Relaxed surfaces of TeSr10Ca2Al10Ga4O32 (I-4)

Miller indices refer to the conventional cell with roughly a = 12.3 Å, c = 12.5 Å. A slab's termination, or an adsorbate's site, needn't be the most stable one. Unless it was free, the lattice is the bulk crystal's, which may come from another functional.

A (310) slab (30 Al, 6 Ca, 12 Ga, 96 O, 30 Sr and 3 Te atoms), relaxed in r2SCAN with the first 72 atoms held:
177
Lattice="12.5246 0 0 -6.2623 19.443 0 0 0 28.476" pbc="T T F"
O 8.248 12.608 11.947
O 5.307 3.219 12.016
Al 8.065 6.971 11.976
O -1.986 14.495 12.064
Ga -1.375 16.277 12.177
Al 4.459 16.586 12.2
Ga 1.375 6.947 12.284
O 0.955 8.768 12.337
Sr 7.804 3.322 12.383
O 10.342 3.881 12.43
Sr -1.542 8.401 12.441
O -0.285 6.077 12.534
O 7.085 5.751 12.703
Al 0 0 13.007
Sr 3.234 0 13.007
Te 6.262 0 13.007
Sr 9.291 0 13.007
O 8.445 8.354 12.999
O 2.183 11.089 13.015
O 5.229 18.025 12.95
O 11.491 1.418 13.063
O 0.823 13.692 13.311
O 5.978 13.365 13.48
Sr 4.72 11.042 13.573
O 4.079 15.562 13.583
Sr 1.542 16.121 13.631
O 7.218 10.675 13.676
Ga 7.637 12.496 13.729
Al 10.721 2.857 13.813
Ga 4.888 3.166 13.837
O 4.276 4.948 13.949
Al 1.803 12.472 14.038
O -0.955 16.224 13.997
O 1.986 6.835 14.066
O 9.127 2.255 14.319
Al 7.823 9.199 14.413
Sr -1.414 13.854 14.437
Al 4.702 14.148 14.429
O -5.229 19.386 14.425
O 3.678 2.011 14.493
O 3.397 12.978 14.641
O 6.547 3.416 14.707
Sr 1.414 9.207 14.707
O -0.823 8.081 14.869
O -3.678 13.152 14.885
O -0.823 3.584 15.033
Ca -0.086 5.833 14.951
Al 3.131 5.833 14.951
Ca 6.348 5.833 14.951
O 2.584 17.957 15.017
Sr 1.414 2.458 15.195
O 6.547 8.25 15.196
O -2.865 18.131 15.261
O 3.678 9.655 15.409
Al 7.823 2.467 15.489
O 1.034 11.722 15.477
Al -1.561 16.961 15.474
Sr 4.848 17.255 15.465
O 9.127 9.411 15.583
O 1.986 4.831 15.836
O 5.307 14.885 15.905
Al -4.459 18.636 15.864
O 4.276 6.718 15.953
Ga 4.888 8.5 16.065
Al -1.803 8.808 16.089
O 7.218 0.99 16.226
Ga 1.375 18.613 16.173
Sr 4.72 0.624 16.329
Sr -4.72 14.988 16.272
O -2.183 15.546 16.319
O -0.285 17.743 16.422
O -5.44 17.417 16.591
O 2.755 5.786 7.946
Te -0.189 9.728 7.898
O 7.714 8.255 8.361
Al 4.206 5.233 8.571
Sr 9.814 7.832 8.926
Sr 2.552 8.001 8.906
O 5.467 6.253 9.033
Al 6.323 7.808 9.216
O 4.937 8.965 9.207
O -4.081 18.887 9.183
Sr 1.363 4.437 9.516
Sr -1.8 18.832 9.525
O 4.05 3.905 9.646
O 5.857 1.606 9.672
O 0.913 18.482 9.677
O 0.787 2.141 9.772
Ga -1.296 10.91 9.93
O -0.974 4.681 10.046
O -1.973 12.644 10.111
Al 1.762 0.791 10.201
Al 4.434 10.244 10.198
O -4.332 14.661 10.248
Ga 7.24 0.74 10.415
Sr 11.1 2.347 10.456
Al 4.618 2.507 10.546
O 2.769 10.036 10.466
Sr -4.872 16.967 10.451
O -2.472 9.654 10.608
O 3.378 1.315 10.847
O 2.448 6.426 10.941
O 6.845 7.735 10.923
Al 1.319 17.36 10.882
O 8.785 1.47 10.958
Al -3.161 13.63 10.987
O 5.414 11.316 11.065
Ca 6.317 13.75 11.096
O 5.487 15.83 11.07
Sr 7.783 10.191 11.176
O 0.1 11.253 11.174
Ca -0.089 13.509 11.19
O 9.661 6.509 11.324
O 0.31 16.035 11.316
Al -1.564 5.296 11.538
Sr 4.918 5.777 11.549
O -2.501 17.485 11.486
Al 1.481 10.305 11.614
O 2.826 17.229 11.71
O -5.174 19.425 11.67
Sr -3.147 11.624 16.824
O 2.144 0.591 16.923
O 8.373 3.355 16.931
O -1.023 10.235 16.858
Al -0.005 11.694 16.907
O -1.132 13.046 16.894
Sr 3.161 11.711 16.955
Te 6.331 11.85 17.138
O -0.356 5.496 17.299
O 6.981 5.927 17.313
Sr 10.913 3.334 17.391
O -2.233 7.763 17.437
Ga 1.344 4.808 17.607
Al 8.274 4.914 17.622
Sr 7.805 8.356 17.566
Al -1.805 14.507 17.715
Ga 4.792 14.802 17.709
O 0.88 2.91 17.77
O 4.304 16.604 17.821
O 5.338 8.573 17.858
O 2.173 18.573 17.886
Al 1.249 1.307 18.173
O -3.453 13.907 18.193
Al -1.482 6.432 18.327
O 1.019 11.739 18.303
O 9.704 5.249 18.441
Sr 4.58 6.219 18.423
O 3.623 13.684 18.435
O 5.545 0.226 18.605
Sr 7.588 1.256 18.646
O 6.503 15.03 18.625
Ca 6.271 17.31 18.737
O -0.796 15.266 18.849
Ca -0.091 17.435 18.766
Al 3.066 17.383 18.848
O 2.372 5.467 18.861
O 8.806 10.147 19.019
Al 7.535 13.647 18.956
O 0.289 0.3 19.15
O 10.077 1.841 19.127
O 3.385 10.467 19.083
Al 4.586 9.203 19.378
Sr -1.332 9.382 19.409
Ga 11.001 0.45 19.532
Sr 1.322 14.171 19.512
Ga 7.299 10.913 19.626
O 1.847 16.492 19.623
O -0.756 7.096 19.713
Al 1.776 10.955 19.767
O 4.337 18.214 19.859
O 3.931 7.759 20.048
O 0.836 9.6 20.236
Sr 1.582 7.352 20.344
O 5.845 10.084 20.276
O 7.243 12.642 20.314
Sr 4.493 12.316 20.369
O 2.202 12.302 20.781

A (110) slab (20 Al, 4 Ca, 8 Ga, 64 O, 20 Sr and 2 Te atoms), relaxed in r2SCAN with the first 68 atoms held:
118
Lattice="10.7155 0 0 -3.396 10.1631 0 0 0 33.4633" pbc="T T F"
O 7.461 1.166 11.983
O 2.047 4.969 12.114
Sr 8.979 3.151 12.357
Al -1.611 6.955 12.525
O 3.319 0.794 12.562
Sr 5.314 2.148 12.649
O -0.642 5.489 12.649
O 4.82 5.52 12.672
O 7.416 6.563 12.859
Al 0.825 4.901 13.428
Ga 7.916 0.323 13.587
O 0.514 3.16 13.61
Al 6.336 5.376 13.624
O 6.912 3.753 13.729
O -1.089 8.151 13.724
O 4.89 8.729 13.657
Ga -0.841 10.017 13.889
O 6.306 0.729 14.484
O 9.02 1.572 14.476
Sr 3.496 6.942 14.486
Sr 7.171 8.37 14.679
O 1.008 0.452 14.751
Al 0.022 1.907 14.752
O 1.313 5.758 14.844
O 5.925 6.14 15.157
O 0.244 9.989 15.433
Al 5.358 0 15.776
Ca 7.238 2.61 15.776
Ca 0.082 7.553 15.776
O 2.341 8.479 16.12
O 0.286 2.484 16.395
O -2.01 8.151 16.709
Al 5.461 5.707 16.801
O 3.769 6.18 16.802
Sr 2.006 4.373 16.873
Sr 1.816 0.434 17.067
O 5.749 1.13 17.068
O 5.688 3.971 17.076
Ga 2.712 7.458 17.663
O 8.425 2.663 17.824
O 1.02 6.632 17.829
O 3.07 2.322 17.895
Al -0.568 2.632 17.929
O 6.494 6.571 17.942
Ga 4.853 2.528 17.966
Al 8.047 7.417 18.125
O 0.215 4.032 18.694
Sr 7.409 0.639 18.904
O 0.048 1.239 18.881
O -1.646 6.213 18.904
Al 0.051 5.757 19.028
O 3.361 8.481 18.99
Sr 7.199 4.433 19.196
O 7.724 8.598 19.439
O 5.797 2.365 19.57
Al 0 0 20.124
Sr 1.89 2.624 20.124
Te 3.66 5.082 20.124
Sr 5.43 7.539 20.124
O 0.406 6.248 20.678
O 5.707 10.051 20.809
Sr 1.923 8.233 21.052
Al 5.444 1.873 21.22
O 6.414 0.408 21.344
O 6.978 5.876 21.258
Sr -1.742 7.229 21.344
O 1.16 0.439 21.367
O 3.756 1.482 21.554
O 3.93 7.6 7.725
O 0.082 1.198 7.93
Sr 5.427 9.351 8.003
Sr 5.253 5.636 8.076
O 4.908 3.417 8.152
Al 1.595 0.649 8.505
O -1.448 9.138 8.493
O 8.161 1.37 9.132
O 6.698 7.417 9.086
O 2.817 1.552 9.268
Al 3.116 7.653 9.258
Ga 9.86 1.91 9.352
Al 4.391 2.455 9.423
O 1.436 7.633 9.556
Ga -2.495 8.159 9.634
O 3.884 9.083 10.067
O 5.414 1.179 10.16
O 3.835 6.239 10.158
Al 7.079 0.653 10.322
O -0.326 3.354 10.256
Sr 0.384 5.697 10.25
Sr 0.353 9.496 10.431
O -1.339 7.383 10.826
O 4.009 3.423 10.905
Te 0.023 0.004 11.243
Al 3.682 5.05 11.43
Sr 5.467 7.641 11.43
Sr 1.859 2.483 11.544
Al 4.513 9.98 22.14
O 4.167 8.179 22.243
O 1.286 3.573 22.291
Ga 0.778 5.29 22.257
Al 2.678 0.3 22.373
O 5.965 3.06 22.441
O -0.13 8.823 22.362
Ga 6.348 4.943 22.715
Al 3.71 6.58 22.781
O -0.782 5.777 23.049
O 2.002 6.54 23.073
Sr 3.439 3.192 23.407
O 8.457 0.725 23.466
O 4.71 5.42 23.48
Sr 0.054 1.697 23.589
O 2.375 1.089 23.883
O 7.461 4.832 24.125
Ca 7.588 2.57 24.274
Ca 0.135 7.537 24.35
Al -1.53 5.066 24.555
O 9.57 3.357 24.699
O -1.004 6.334 25.591

A (130) slab (30 Al, 6 Ca, 12 Ga, 96 O, 30 Sr and 3 Te atoms), relaxed in r2SCAN with the first 72 atoms held:
177
Lattice="12.5246 0 0 -6.2623 19.443 0 0 0 28.3381" pbc="T T F"
O 1.986 11.03 11.823
Sr 1.542 18.047 11.891
Sr -1.542 13.271 12.1
O -2.584 15.572 12.108
O 2.865 15.858 12.198
O 5.229 3.083 12.328
Ga 1.375 6.919 12.261
O 0.955 13.573 12.331
Al 8.065 6.658 12.427
O -4.079 12.796 12.397
Al 4.459 16.624 12.377
O 4.079 18.344 12.366
Ga -1.375 16.79 12.638
O 7.296 5.057 12.691
O -0.285 7.641 12.807
O 4.276 9.451 12.861
Sr -4.848 15.279 12.887
Al 10.964 0.426 12.991
O 7.085 7.972 12.966
Al 1.561 15.049 13.07
Sr 4.848 0.609 13.22
O 9.66 6.479 13.193
O -0.823 11.136 13.302
O 0.285 16.244 13.36
O 2.584 1.388 13.513
Te 0 3.889 13.496
Sr 3.028 3.889 13.496
Al 6.262 3.889 13.496
Sr 9.496 3.889 13.496
O 2.584 6.389 13.479
O 6.547 10.976 13.633
O 5.44 16.084 13.691
O 9.66 1.298 13.799
Sr 4.848 7.168 13.772
Al 7.823 12.171 13.922
Al -1.561 7.351 14.002
O 0.823 19.248 14.026
Sr 1.414 11.941 14.105
O -1.986 17.769 14.131
O 12.24 0.136 14.186
O 7.296 2.72 14.302
Ga 4.888 10.43 14.354
Al 8.065 1.119 14.565
O -2.183 8.876 14.626
Al -1.803 10.597 14.615
O 2.183 14.424 14.595
Ga 1.375 0.858 14.732
O 5.229 4.694 14.665
O 7.218 13.647 14.661
O -3.397 11.363 14.794
O 3.678 11.649 14.884
Sr 4.72 13.949 14.892
Sr 7.804 9.173 15.101
O -4.276 16.19 15.17
O 5.307 8.942 15.404
Al -3.131 17.499 15.44
Ca 0.086 17.499 15.44
Ca 6.176 17.499 15.44
O -0.955 6.612 15.477
O -4.276 18.808 15.711
Sr 1.542 6.381 15.78
Sr 10.983 1.605 15.989
O 9.941 3.906 15.997
O 2.865 4.192 16.087
Ga 7.637 14.697 16.149
O 0.955 1.908 16.22
O -1.034 10.86 16.216
O 8.445 1.13 16.286
Al 4.459 4.958 16.266
O 4.079 6.678 16.255
Al 1.803 14.436 16.316
Ga -1.375 5.124 16.527
O 5.492 10.49 7.615
Te -0.412 14.305 7.894
Sr 4.737 5.454 8.081
Sr 7.757 10.459 8.118
O 3.97 7.704 8.303
O 7.116 5.967 8.449
O 9.132 8.283 8.437
O -2.066 10.757 8.355
O 2.372 5.174 8.614
Ga 4.971 9.125 8.682
O 4.984 14.711 8.744
O -5.132 16.487 8.748
Al -1.952 9.112 8.774
Sr 1.754 7.446 8.973
Sr 4.724 12.325 9.026
Al -4.584 18.057 8.978
Al -1.443 12.24 9.087
Al 7.795 7.356 9.196
O -2.864 18.022 9.226
Sr 2.775 15.491 9.337
O -5.486 19.36 9.437
O 5.459 3.598 9.508
O 6.653 8.653 9.513
Sr -2.982 15.384 9.464
O -0.716 8.415 9.695
Al 6.197 15.481 9.654
O 2.639 13.145 9.785
O 2.501 17.859 9.797
O 0.323 3.278 9.941
O -2.86 12.922 9.949
Sr 4.637 18.73 9.923
Sr 7.651 4.336 10.03
Al 1.653 4.461 9.997
O 7.033 11.547 10.146
O 4.267 10.039 10.223
Al -1.86 18.953 10.214
O -0.313 11.799 10.392
O 7.394 14.44 10.47
O 4.152 1.124 10.641
Al 4.477 2.923 10.706
O 8.485 6.718 10.722
Al 8.045 12.818 10.689
O 0.922 5.872 10.824
Ga 1.392 12.499 10.814
Sr -1.556 6.307 10.881
O 5.446 16.505 10.893
O 2.853 3.56 10.991
O 9.94 3.949 11.001
Sr 1.498 1.435 11.12
Ga 11.496 3.063 11.124
O 2.019 8.409 11.307
O 11.458 1.241 11.506
Al 3.151 9.746 11.523
Ca 6.303 9.786 11.468
O -0.968 18.186 11.451
Ca 0.005 9.756 11.551
O 1.146 12.793 16.563
O 5.957 15.421 16.629
Sr 7.678 3.52 16.706
O -1.995 17.267 16.757
Al 4.697 8.188 16.89
O 0.801 15.722 16.861
Al 1.587 3.354 17.024
Sr -1.47 8.47 17.083
O 3.405 14.286 17.079
O 0.289 4.593 17.216
O -3.583 14.147 17.191
O 5.535 18.849 17.326
Sr 3.279 11.738 17.399
Al -0.058 11.787 17.381
O 8.7 9.306 17.462
Sr -3.299 11.899 17.515
O 0.381 18.665 17.469
O 5.473 4.424 17.582
O 3.389 9.111 17.618
Al 7.875 0.39 17.779
O 10.451 6.181 17.923
Sr -1.514 15.018 17.943
Al 4.832 14.951 17.908
Sr 1.671 0.322 17.992
O 0.821 7.611 18.017
O 5.995 7.801 18.041
Al 1.746 9.024 18.063
O 1.043 10.554 18.109
Al 4.338 18.088 18.238
O -1.191 12.629 18.34
Ga -1.316 18.199 18.265
Ga 7.701 8.249 18.43
O 2.145 2.744 18.538
O 3.944 0.195 18.639
O 2.885 18.912 18.579
O 7.273 1.767 18.714
O 4.23 16.444 18.67
Te 5.914 12.772 18.944
Sr 1.476 16.773 18.886
Sr 4.426 2.456 19.018
O 8.378 4.426 19.017
Ca -0.052 5.738 19.223
Ca 6.233 5.718 19.279
Al 9.525 5.767 19.399
O -0.787 16.861 19.369
O 8.203 6.996 19.581
Ga 7.426 3.136 19.838
O 5.972 3.811 20.54
O -1.72 5.521 20.484

A (211) slab (30 Al, 6 Ca, 12 Ga, 96 O, 30 Sr and 3 Te atoms), relaxed in r2SCAN with the first 73 atoms held:
177
Lattice="10.7155 0 0 0.2638 17.5501 0 0 0 30.2874" pbc="T T F"
O 0.142 1.075 12.091
O 5.737 9.477 12.061
Sr 8.71 2.258 12.183
Ca 3.478 8.502 12.222
Te 3.66 17.338 12.187
O 10.308 4.188 12.326
O 4.709 6.482 12.301
O 9.321 6.969 12.384
O 3.91 3.614 12.517
O 1.386 9.484 12.735
O 6.714 1.039 12.779
O 10.764 13.384 13.011
O 5.797 14.704 13.052
Sr 7.409 12.875 13.329
Sr 1.89 15.203 13.405
O 7.165 7.819 13.793
Ga 0.596 1.137 13.903
Ga 6.108 9.355 13.908
Al 8.857 7.407 14.026
O 1.7 2.663 14.056
Al 3.418 3.091 14.129
Al 0.727 9.548 14.329
Ga 5.951 0.88 14.397
O 9.702 1.935 14.481
O 4.416 8.72 14.461
O 9.89 8.723 14.59
O 6.757 10.901 14.554
Ca 10.634 4.209 14.671
Al 10.715 12.924 14.705
Al 5.444 15.094 14.729
O 4.404 1.826 14.849
Sr 5.402 6.284 14.75
O 1.23 17.196 14.834
O 0.405 11.225 14.886
O 9.084 6.036 15.125
O 3.756 14.919 15.213
O 5.967 16.727 15.178
O 3.682 4.406 15.271
O 9.103 13.166 15.356
O 1.75 8.888 15.603
O 1.16 13.921 15.568
O 6.414 13.883 15.563
O 7.036 1.62 15.752
Al 3.447 8.554 15.936
Sr 3.512 17.39 15.9
Al 8.754 1.942 15.964
Sr 8.826 10.645 16.005
O 1.105 5.27 16.423
Sr 10.552 16.055 16.439
O 9.145 3.563 16.526
Al 2.827 5.294 16.53
O 3.611 6.89 16.501
Sr 5.319 11.707 16.468
Al 7.881 13.758 16.531
Al 2.676 14.268 16.466
Ga 8.249 5.223 16.613
O 6.466 5.009 16.654
Sr 10.595 7.487 16.738
Sr 5.212 2.959 16.87
O 9.133 0.649 17.097
O 3.802 9.797 17.126
Te 7.056 8.51 17.223
Sr 1.654 10.98 17.219
O 8.368 15.204 17.336
Ca 7.137 17.224 17.257
O 3.252 12.91 17.361
O 2.266 15.691 17.42
O 7.57 12.336 17.552
O 4.782 0.656 17.771
O 10.374 9.761 17.814
O 3.444 4.556 18.047
O 9.193 5.876 18.088
Sr 0.089 4.046 18.364
O 8.118 0.444 7.691
O 1.999 5.774 7.999
O 7.1 5.082 8.123
Sr 3.749 4.337 8.291
Sr 9.054 6.214 8.275
O 1.506 11.192 8.263
O 3.732 16.67 8.748
O 9.064 11.57 8.871
Al 7.73 0.851 9.235
Ga 8.071 10.1 9.192
Al 10.82 11.748 9.225
O 3.064 2.251 9.504
O 8.486 8.425 9.517
Ga 2.12 9.977 9.503
O 6.445 10.782 9.524
Ga 2.555 0.537 9.55
Al 7.041 4.247 9.614
Al 1.742 6.386 9.562
Sr 1.955 15.059 9.626
Al 5.207 16.44 9.572
O 1.148 17.413 9.577
Ca 7.231 13.076 9.736
O 6.157 0.033 9.866
O 7.382 2.537 9.923
O 2.064 8.155 9.925
O 0.278 13.295 10.087
O 5.656 14.837 10.093
O 10.766 6.18 10.158
O 5.397 4.48 10.321
O 0.513 10.606 10.483
O 8.771 0.233 10.632
O 8.187 5.195 10.62
O 2.714 5.309 10.609
O 3.575 10.454 10.631
Al 5.311 10.752 10.897
Al 10.71 17.38 10.892
Sr 5.235 2.046 11.016
Sr 10.58 8.498 11.112
Sr 6.872 7.252 11.326
Sr 1.599 3.132 11.412
Al 9.706 5.523 11.429
O 8.436 13.997 11.374
Al 4.2 5.054 11.496
O 5.702 12.378 11.478
Al 10.166 14.086 11.45
O 10.873 15.701 11.493
O 3.037 13.885 11.609
Ga 4.827 14.034 11.608
Sr 7.401 16.364 11.769
Sr 1.815 11.792 12.039
Sr 5.235 6.347 18.467
Ga 9.453 0.583 18.927
Ga 4.214 9.827 18.949
O 10.875 16.635 18.912
Al 1.858 16.158 19.045
O 5.409 11.324 19.105
Al 7.12 11.76 19.17
Al 4.131 0.742 19.387
Ga 9.638 9.576 19.441
O 8.046 17.467 19.438
O 2.647 10.666 19.518
O 10.095 2.039 19.721
Ca 3.564 12.813 19.742
Sr 9.066 15.124 19.692
O 2.834 17.486 19.665
Al 3.405 4.087 19.755
Al 8.857 6.232 19.776
O 4.569 8.318 19.833
O 3.893 2.398 19.972
O 8.142 10.578 19.984
O 2.331 14.786 20.034
O 7.148 6.096 20.106
O 1.744 4.094 20.236
O 9.337 7.897 20.235
O 10.46 13.373 20.185
O 7.423 13.098 20.339
O 9.887 5.099 20.62
O 5.091 0.037 20.693
O 4.552 5.083 20.65
Sr 6.797 8.525 20.727
O 10.739 10.213 20.83
Al 7.114 17.417 20.966
Sr 1.299 1.723 21.069
Al 1.774 10.609 21.074
Al 6.427 14.248 21.097
Ga 1.144 13.915 21.217
O 4.802 13.994 21.273
O 7.256 15.689 21.392
Al 0.7 4.786 21.536
Al 6.137 5.558 21.49
Sr 9.385 11.998 21.573
O 1.966 12.297 21.56
Sr 3.687 15.983 21.663
Sr 8.802 3.02 21.819
Sr 3.531 7.337 21.894
Ca 0.273 8.103 21.939
O 7.243 1.161 22.007
Sr 5.309 2.426 22.094
O 1.356 6.274 22.106
O 2.145 9.263 22.089
O 6.747 4.141 22.234
O 5.85 7.049 22.319
O 0.378 3.349 22.464
Te 0.612 15.807 22.899

A (121) slab (30 Al, 6 Ca, 12 Ga, 96 O, 30 Sr and 3 Te atoms), relaxed in r2SCAN with the first 74 atoms held:
177
Lattice="10.7155 0 0 -0.2638 17.5501 0 0 0 30.5906" pbc="T T F"
O 6.714 0.084 12.141
O 0.966 2.562 12.294
O 2.002 5.554 12.274
Sr 4.902 15.628 12.302
O 7.197 14.369 12.372
O 5.703 3.097 12.523
Sr 10.288 4.525 12.46
O -0.122 17.024 12.461
O 8.105 5.731 12.735
O 2.834 14.248 12.82
O 7.078 9.343 13.01
O 1.825 10.853 13.096
Sr 8.608 11.456 13.442
Te 3.396 0.212 13.519
Ca 3.314 8.927 13.485
Al 2.412 5.458 13.984
O 8.542 16.175 14.019
O 3.492 4.047 14.061
Al 7.519 14.743 14.099
Al 10.239 16.632 14.137
Al 5.181 3.542 14.157
Al 7.617 5.773 14.39
Ga 2.184 14.479 14.479
Sr 6.935 0.316 14.647
Sr 1.626 2.347 14.737
O 0.896 4.861 14.74
O 2.988 6.919 14.697
Al 6.814 9.03 14.723
O 0.493 15.279 14.745
O 5.967 15.388 14.677
O 6.15 4.876 14.775
Al 1.434 11.194 14.778
O 8.177 13.404 14.965
O 7.306 7.376 15.094
O 5.096 9.185 15.128
O 10.432 11.176 15.163
O 10.667 0.416 15.281
O 5.533 2.298 15.346
O 1.813 12.827 15.315
O 7.8 10.294 15.445
O 8.839 5.063 15.498
O 2.382 9.921 15.539
O 3.241 15.162 15.861
Al 10.452 4.626 16.037
Ca 10.27 13.462 16.072
Al 4.934 15.572 16.096
Sr 5.055 6.763 16.188
Sr 1.39 7.779 16.431
O 10.5 2.934 16.503
Ga 3.992 9.829 16.52
Ga 9.347 10.386 16.49
Al 9.883 1.253 16.64
Sr 6.644 12.209 16.62
O 8.161 1.173 16.715
Ga 4.589 1.361 16.659
Sr 1.478 16.768 16.694
O 5.161 17.217 16.717
O 2.806 1.505 16.822
Sr 7.145 3.467 16.78
O 10.11 8.912 17.176
Sr 8.562 6.906 17.337
O 4.362 11.39 17.329
O 5.398 14.382 17.309
O 0.141 5.647 17.407
O 3.538 8.302 17.496
Sr 2.968 13.353 17.495
O 9.099 11.925 17.558
O 0.785 14.559 17.771
O 6.493 5.526 17.855
O 0.022 0.621 18.045
O 5.485 2.131 18.131
Ca 6.974 0.205 18.52
Sr 1.553 2.734 18.477
Te 6.792 9.04 18.555
Te 9.006 7.592 7.539
O 3.639 0.845 7.922
O 9.101 1.712 8.055
Sr 5.319 2.317 8.315
O 3.104 12.998 8.272
Ca 10.637 0.29 8.573
O 5.21 7.397 8.888
O -0.071 12.726 8.859
Al 6.905 7.735 9.202
Al 1.676 12.492 9.2
Al 9.628 14.045 9.29
Al 4.25 6.055 9.388
Al 3.415 0.172 9.476
Ga 9.3 5.855 9.494
Al 3.628 14.197 9.493
O 9.981 15.673 9.528
Al 8.779 2.366 9.601
Sr 8.804 10.934 9.581
O 4.79 4.503 9.74
O 2.703 6.684 9.735
Sr 3.418 9.119 9.672
O 8.109 13.413 9.792
O 3.507 15.959 9.775
O 9.144 4.099 10.044
O 1.717 0.394 10.107
O 7.074 2.372 10.145
O 1.798 10.903 10.058
O 7.603 6.466 10.163
O 7.02 9.203 10.175
O 4.466 1.337 10.398
O 2.162 13.619 10.44
O 5.112 13.735 10.468
O 9.703 1.188 10.591
O 10.551 6.459 10.777
Al 6.774 13.332 10.976
Ca 6.885 4.509 11.082
Al 1.55 6.764 11.078
Sr 1.495 15.67 11.34
Ga 5.969 1.542 11.444
Sr 8.428 16.579 11.418
Ga 0.604 1.01 11.505
O 6.883 11.642 11.457
Sr 3.229 3.192 11.57
O 1.786 8.443 11.607
Al 6.255 9.998 11.589
Ga 0.973 10.138 11.584
O 9.882 10.19 11.574
O 4.529 9.862 11.654
Sr 8.734 7.895 11.882
Sr 3.488 12.213 11.902
O 1.508 7.456 19.043
O 6.906 12.916 19.039
Al 5.794 14.346 19.026
Al 0.448 6.027 19.127
Al 3.203 7.888 19.193
Al 8.596 12.447 19.189
Ga 5.865 5.683 19.546
Al 0.335 14.621 19.45
O 9.601 6.654 19.645
Sr 10.356 9.119 19.739
O 4.298 13.653 19.668
O 6.321 15.803 19.727
Al 10.52 0.294 19.77
Al 5.121 2.425 19.822
O 4.194 6.572 19.848
O 9.54 13.766 19.752
O 1.15 4.692 19.924
Sr 5.15 11.368 19.902
O 3.388 2.447 20.033
O 8.8 0.318 20.08
O 0.149 16.237 20.137
O 5.482 4.077 20.403
O 3.439 9.208 20.378
O 8.887 11.196 20.41
O 1.527 13.693 20.359
O 6.117 1.247 20.595
O 0.729 1.569 20.575
Ca 3.143 4.564 20.921
O 6.877 6.385 20.929
Ga 7.77 9.896 21.028
Al 3.154 13.588 21.026
Al 8.64 6.728 21.16
Al 2.476 10.403 21.191
O 0.856 10.208 21.427
O 3.301 11.844 21.437
Sr 8.453 15.525 21.355
Ga 7.766 0.959 21.545
Ga 2.391 1.74 21.542
O 8.724 8.448 21.546
Sr 5.362 8.125 21.606
O 6.215 10.24 21.802
Sr 4.883 16.656 21.782
Sr 10.57 3.617 21.901
Sr -0.161 12.503 21.853
O 8.457 2.518 22.111
O 3.042 0.234 22.171
O 3.412 14.766 22.215
O 9.061 5.484 22.261
O 2.209 3.334 22.437
Sr 7.078 4.235 22.387
Sr 1.319 15.879 22.454
O 7.113 17.092 22.566
O 10.125 14.536 22.693
